Relaxed structures from a DFT study of an adlayer of OH on Si-terminated hexagonal MoSi2(10-11)

They can include metastable forms and reference structures, such as a clean host or a free molecule. Learned potentials proposed many of the starting structures, and made any amorphous part.

A slab (H19Mo18O19Si42), relaxed in rev-vdW-DF2 with the first 27 atoms held:
98
Lattice="10.3614 0 0 -1.1248 10.3002 0 0 0 22.5" pbc="T T F"
Si 4.466 0.665 6
Si 9.451 2.389 6.018
Si 7.545 4.098 6
Si 2.169 5.822 6.018
Si 0.262 7.532 6
Si 5.248 9.255 6.018
Si 1.502 1.751 6.596
Si 4.58 5.184 6.596
Si 7.659 8.617 6.596
Si 7.383 1.099 7.139
Mo 5.476 2.832 7.148
Si 0.1 4.532 7.139
Mo 8.555 6.265 7.148
Si 3.179 7.965 7.139
Mo 1.273 9.699 7.148
Mo 9.818 0.487 7.717
Mo 2.536 3.92 7.717
Mo 5.614 7.354 7.717
Si 3.408 1.566 8.296
Mo 8.417 3.292 8.287
Si 6.487 4.999 8.296
Mo 1.134 6.726 8.287
Si -0.796 8.433 8.296
Mo 4.213 10.159 8.287
Si 0.491 2.657 8.839
Si 3.57 6.09 8.839
Si 6.649 9.524 8.839
Si 4.512 3.781 9.277
Si 7.567 7.233 9.323
Si 1.379 0.336 9.374
Si 6.401 2.067 9.368
Si 9.436 5.526 9.438
Si 2.146 8.985 9.384
Si 4.56 8.313 9.952
Si 8.782 1.439 10.097
Si 1.415 4.897 10.074
Si 7.316 4.29 10.492
Mo 8.527 9.359 10.514
Si 4.311 0.731 10.559
Si 0.06 7.565 10.649
Mo 5.38 5.959 10.652
Mo 2.34 2.39 10.769
Mo 2.529 7.131 10.955
Mo 6.77 0.199 11.106
Mo 9.783 3.606 11.172
Mo 5.312 2.982 11.472
Si 3.351 4.598 11.544
Mo 8.31 6.438 11.601
Mo 1.106 9.833 11.59
Si 0.177 1.115 11.781
Si 6.465 8.159 11.825
Si 7.673 2.661 12.216
Si 3.698 9.28 12.257
Si 1.185 3.439 12.806
Si 4.329 7.105 12.78
Si 5.703 4.768 13.004
O 2.473 4.589 13.119
Si -0.564 5.22 13.16
O 2.557 6.893 13.166
O 4.964 1.744 13.282
Si 3.288 1.98 13.253
O 7.421 0.274 13.39
H 2.265 5.6 13.419
O 7.1 5.639 13.37
Si 9.118 8.023 13.352
O 0.432 8.59 13.362
O 9.968 0.898 13.496
H 1.92 7.559 13.53
O 2.633 0.476 13.618
O 6.741 8.269 13.705
H 7.371 1.169 13.854
Si 7.721 9.793 13.872
O 7.457 2.639 13.955
H 0.489 9.329 14.012
O 3.508 9.533 14.025
H 2.299 10.205 14.046
H -0.061 1.614 14.126
H 5.438 2.055 14.081
H 7.621 5.275 14.139
O 0.614 5.826 14.225
H 5.978 7.89 14.271
O 0.824 2.923 14.449
H 8.085 3.211 14.469
O 4.677 7.197 14.512
O 5.117 4.669 14.589
H 3.805 8.773 14.576
H 4.394 3.99 14.743
O 8.964 4.547 14.669
O 3.358 2.695 14.8
H 0.113 3.504 14.817
H 0.208 6.514 14.808
H 4.772 6.272 14.888
O 9.136 7.448 15.026
H 2.457 2.905 15.129
H 9.124 5.166 15.408
H 8.786 8.13 15.635
O 7.801 9.973 15.551
H 6.945 9.982 16.009

A slab (H19Mo18O19Si42), relaxed in rev-vdW-DF2 with the first 27 atoms held:
98
Lattice="10.3614 0 0 -1.1248 10.3002 0 0 0 22.5" pbc="T T F"
Si 4.466 0.665 6
Si 9.451 2.389 6.018
Si 7.545 4.098 6
Si 2.169 5.822 6.018
Si 0.262 7.532 6
Si 5.248 9.255 6.018
Si 1.502 1.751 6.596
Si 4.58 5.184 6.596
Si 7.659 8.617 6.596
Si 7.383 1.099 7.139
Mo 5.476 2.832 7.148
Si 0.1 4.532 7.139
Mo 8.555 6.265 7.148
Si 3.179 7.965 7.139
Mo 1.273 9.699 7.148
Mo 9.818 0.487 7.717
Mo 2.536 3.92 7.717
Mo 5.614 7.354 7.717
Si 3.408 1.566 8.296
Mo 8.417 3.292 8.287
Si 6.487 4.999 8.296
Mo 1.134 6.726 8.287
Si -0.796 8.433 8.296
Mo 4.213 10.159 8.287
Si 0.491 2.657 8.839
Si 3.57 6.09 8.839
Si 6.649 9.524 8.839
Si 4.512 3.768 9.295
Si 7.565 7.234 9.318
Si 1.379 0.34 9.359
Si 6.4 2.064 9.368
Si 9.438 5.537 9.426
Si 2.141 8.984 9.385
Si 4.561 8.302 9.949
Si 8.778 1.438 10.094
Si 1.428 4.909 10.084
Si 7.322 4.294 10.495
Mo 8.521 9.351 10.523
Si 4.309 0.728 10.559
Si 0.07 7.567 10.634
Mo 2.355 2.408 10.743
Mo 5.386 5.956 10.661
Mo 2.527 7.132 10.965
Mo 6.763 0.205 11.108
Mo 9.796 3.62 11.141
Mo 5.332 2.963 11.505
Si 3.384 4.617 11.552
Mo 8.315 6.451 11.587
Mo 1.079 9.854 11.576
Si 0.169 1.125 11.765
Si 6.437 8.159 11.833
Si 7.709 2.666 12.211
Si 3.676 9.225 12.208
Si 1.17 3.41 12.761
Si 4.295 7.043 12.849
Si 5.767 4.742 13.036
Si -0.501 5.274 13.106
Si 3.346 1.973 13.176
O 2.479 4.612 13.154
O 2.576 7.059 13.202
Si 9.16 8.074 13.312
O 0.428 8.637 13.258
O 5.002 1.788 13.389
O 7.149 5.656 13.354
H 1.18 7.999 13.389
O 7.384 0.303 13.465
O 9.913 0.918 13.457
O 2.585 0.544 13.582
H 5.335 0.882 13.621
H 2.002 6.351 13.652
O 6.738 8.286 13.696
H 7.412 1.227 13.891
O 7.595 2.681 13.933
H 2.977 4.197 13.937
Si 7.709 9.802 13.869
O 3.545 9.599 13.966
H -0.085 1.6 14.102
H 7.685 5.31 14.119
H 2.096 10.22 14.063
O 0.683 5.914 14.192
H 5.991 7.895 14.277
O 0.801 2.923 14.413
H 8.238 3.256 14.417
H 3.901 8.885 14.537
O 9.063 4.622 14.639
O 4.712 7.187 14.56
O 3.29 2.827 14.699
O 5.262 4.66 14.658
H 0.094 3.521 14.771
H 0.222 6.583 14.772
H 4.74 3.858 14.895
H 4.853 6.288 14.966
O 9.186 7.473 14.981
H 2.376 2.794 15.073
H 9.188 5.261 15.369
O 7.85 9.962 15.545
H 8.935 8.187 15.602
H 7.009 9.979 16.029

A slab (H19Mo18O19Si42), relaxed in rev-vdW-DF2 with the first 27 atoms held:
98
Lattice="10.3614 0 0 -1.1248 10.3002 0 0 0 22.5" pbc="T T F"
Si 4.466 0.665 6
Si 9.451 2.389 6.018
Si 7.545 4.098 6
Si 2.169 5.822 6.018
Si 0.262 7.532 6
Si 5.248 9.255 6.018
Si 1.502 1.751 6.596
Si 4.58 5.184 6.596
Si 7.659 8.617 6.596
Si 7.383 1.099 7.139
Mo 5.476 2.832 7.148
Si 0.1 4.532 7.139
Mo 8.555 6.265 7.148
Si 3.179 7.965 7.139
Mo 1.273 9.699 7.148
Mo 9.818 0.487 7.717
Mo 2.536 3.92 7.717
Mo 5.614 7.354 7.717
Si 3.408 1.566 8.296
Mo 8.417 3.292 8.287
Si 6.487 4.999 8.296
Mo 1.134 6.726 8.287
Si -0.796 8.433 8.296
Mo 4.213 10.159 8.287
Si 0.491 2.657 8.839
Si 3.57 6.09 8.839
Si 6.649 9.524 8.839
Si 1.401 0.323 9.335
Si 4.499 3.771 9.302
Si 7.568 7.241 9.319
Si 6.367 2.061 9.429
Si 9.448 5.579 9.406
Si 2.15 8.953 9.44
Si 8.736 1.449 10.016
Si 1.402 4.904 10.029
Si 4.492 8.373 10.115
Mo 2.377 2.536 10.427
Mo 8.518 9.447 10.447
Si 4.202 0.811 10.616
Si 7.293 4.165 10.649
Mo 5.422 6.037 10.625
Si 0.022 7.671 10.683
Mo 9.781 3.608 11.023
Mo 2.446 6.977 11.106
Si 3.417 4.683 11.419
Mo 6.715 0.303 11.518
Si 0.411 1.346 11.488
Si 6.536 8.24 11.519
Mo 5.319 3.021 11.626
Mo 8.295 6.476 11.61
Mo 1.055 9.969 11.734
Si 8.479 2.02 12.491
O -0.512 5.302 12.647
Si 3.34 9.475 12.673
Si 1.217 5.647 12.822
O 3.605 3.724 12.899
O 3.442 7.62 13.028
O 5.74 1.539 13.065
Si 4.933 6.616 13.096
Si 8.668 8.23 13.335
Si 6.649 4.013 13.52
H 9.467 4.99 13.502
O 7.442 5.511 13.479
O -0.047 8.858 13.506
H 4.947 1.38 13.635
H 3.878 4.379 13.63
Si 7.05 9.939 13.586
Si 2.136 1.353 13.715
O 9.248 0.998 13.779
H 2.818 7.424 13.797
H 0.525 8.098 13.834
O 7.935 2.958 13.929
Si 1.406 3.599 14.064
O 1.283 6.734 14.229
O 5.857 7.52 14.17
H 10.177 0.949 14.338
H 7.73 6.08 14.269
O 4.188 5.664 14.355
O 3.636 9.586 14.386
H 8.778 3.221 14.468
O 3.537 1.533 14.735
H 4.259 0.025 14.815
H 5.352 8.062 14.806
H -0.069 10.02 14.774
O 1.04 0.704 14.927
O -0.185 3.675 14.879
H 4.886 5.247 14.94
O 8.66 7.318 14.862
H 5.275 10.015 14.931
O 6.049 4.11 15.134
H 0.966 6.406 15.093
O 6.256 10.045 15.061
H 3.384 2.288 15.35
H 2.843 4.745 15.42
H 5.926 3.239 15.549
O 2.297 3.937 15.498
H 8.098 7.753 15.529
H -0.051 3.65 15.844
